Relaxed structures: NaCuC2

In NaCuC2, every Na atom was replaced by Li, K or Cs. Each began in the structure of NaCuC2, and the atoms and the lattice relaxed within its symmetry.

NaCuC2 (P4/mmm), relaxed in LDA (Quantum ESPRESSO):
{"group": "P4/mmm", "cell": {"a": 3.613, "c": 4.862}, "sites": [["C", "2h", 0.5, 0.5, 0.128], ["Cu", "1d", 0.5, 0.5, 0.5], ["Na", "1a", 0, 0, 0]]}

NaCuC2 (P4/mmm), relaxed in vdW-DF3-opt2 (Quantum ESPRESSO):
{"group": "P4/mmm", "cell": {"a": 3.705, "c": 4.926}, "sites": [["C", "2h", 0.5, 0.5, 0.1272], ["Cu", "1d", 0.5, 0.5, 0.5], ["Na", "1a", 0, 0, 0]]}

NaCuC2 (P4/mmm), relaxed in r2SCAN+SOC (our DFT code):
{"group": "P4/mmm", "cell": {"a": 3.725, "c": 4.913}, "sites": [["C", "2h", 0.5, 0.5, 0.1267], ["Cu", "1d", 0.5, 0.5, 0.5], ["Na", "1a", 0, 0, 0]]}

NaCuC2 (P4/mmm), relaxed in B3PW91 (VASP):
{"group": "P4/mmm", "cell": {"a": 3.819, "c": 4.957}, "sites": [["C", "2h", 0.5, 0.5, 0.1251], ["Cu", "1d", 0.5, 0.5, 0.5], ["Na", "1a", 0, 0, 0]]}

NaCuC2 (P4/mmm), relaxed in rev-vdW-DF2 (CP2K):
{"group": "P4/mmm", "cell": {"a": 3.734, "c": 4.958}, "sites": [["C", "2h", 0.5, 0.5, 0.1262], ["Cu", "1d", 0.5, 0.5, 0.5], ["Na", "1a", 0, 0, 0]]}

LiCuC2 (P4/mmm), relaxed in PBEsol (GPAW):
{"group": "P4/mmm", "cell": {"a": 3.309, "c": 4.932}, "sites": [["C", "2h", 0.5, 0.5, 0.1267], ["Cu", "1d", 0.5, 0.5, 0.5], ["Li", "1a", 0, 0, 0]]}

LiCuC2 (P4/mmm), relaxed in vdW-DF3-opt2 (Quantum ESPRESSO):
{"group": "P4/mmm", "cell": {"a": 3.297, "c": 4.933}, "sites": [["C", "2h", 0.5, 0.5, 0.1267], ["Cu", "1d", 0.5, 0.5, 0.5], ["Li", "1a", 0, 0, 0]]}

LiCuC2 (P4/mmm), relaxed in r2SCAN+SOC (our DFT code):
{"group": "P4/mmm", "cell": {"a": 3.335, "c": 4.92}, "sites": [["C", "2h", 0.5, 0.5, 0.1262], ["Cu", "1d", 0.5, 0.5, 0.5], ["Li", "1a", 0, 0, 0]]}

LiCuC2 (P4/mmm), relaxed in HSE06 (our DFT code):
{"group": "P4/mmm", "cell": {"a": 3.374, "c": 4.961}, "sites": [["C", "2h", 0.5, 0.5, 0.1247], ["Cu", "1d", 0.5, 0.5, 0.5], ["Li", "1a", 0, 0, 0]]}

LiCuC2 (P4/mmm), relaxed in rev-vdW-DF2 (CP2K):
{"group": "P4/mmm", "cell": {"a": 3.323, "c": 4.965}, "sites": [["C", "2h", 0.5, 0.5, 0.1257], ["Cu", "1d", 0.5, 0.5, 0.5], ["Li", "1a", 0, 0, 0]]}

KCuC2 (P4/mmm), relaxed in vdW-DF3-opt2 (Quantum ESPRESSO):
{"group": "P4/mmm", "cell": {"a": 4.185, "c": 4.917}, "sites": [["C", "2h", 0.5, 0.5, 0.1275], ["Cu", "1d", 0.5, 0.5, 0.5], ["K", "1a", 0, 0, 0]]}

KCuC2 (P4/mmm), relaxed in r2SCAN+SOC (our DFT code):
{"group": "P4/mmm", "cell": {"a": 4.26, "c": 4.906}, "sites": [["C", "2h", 0.5, 0.5, 0.127], ["Cu", "1d", 0.5, 0.5, 0.5], ["K", "1a", 0, 0, 0]]}

KCuC2 (P4/mmm), relaxed in HSE06 (our DFT code):
{"group": "P4/mmm", "cell": {"a": 4.314, "c": 4.953}, "sites": [["C", "2h", 0.5, 0.5, 0.1252], ["Cu", "1d", 0.5, 0.5, 0.5], ["K", "1a", 0, 0, 0]]}

KCuC2 (P4/mmm), relaxed in rev-vdW-DF2 (CP2K):
{"group": "P4/mmm", "cell": {"a": 4.238, "c": 4.951}, "sites": [["C", "2h", 0.5, 0.5, 0.1265], ["Cu", "1d", 0.5, 0.5, 0.5], ["K", "1a", 0, 0, 0]]}

CsCuC2 (P4/mmm), relaxed in vdW-DF3-opt2 (Quantum ESPRESSO):
{"group": "P4/mmm", "cell": {"a": 4.71, "c": 4.915}, "sites": [["C", "2h", 0.5, 0.5, 0.1276], ["Cs", "1a", 0, 0, 0], ["Cu", "1d", 0.5, 0.5, 0.5]]}

CsCuC2 (P4/mmm), relaxed in r2SCAN+SOC (our DFT code):
{"group": "P4/mmm", "cell": {"a": 4.798, "c": 4.904}, "sites": [["C", "2h", 0.5, 0.5, 0.1271], ["Cs", "1a", 0, 0, 0], ["Cu", "1d", 0.5, 0.5, 0.5]]}

CsCuC2 (P4/mmm), relaxed in B3PW91 (VASP):
{"group": "P4/mmm", "cell": {"a": 4.866, "c": 4.957}, "sites": [["C", "2h", 0.5, 0.5, 0.1253], ["Cs", "1a", 0, 0, 0], ["Cu", "1d", 0.5, 0.5, 0.5]]}
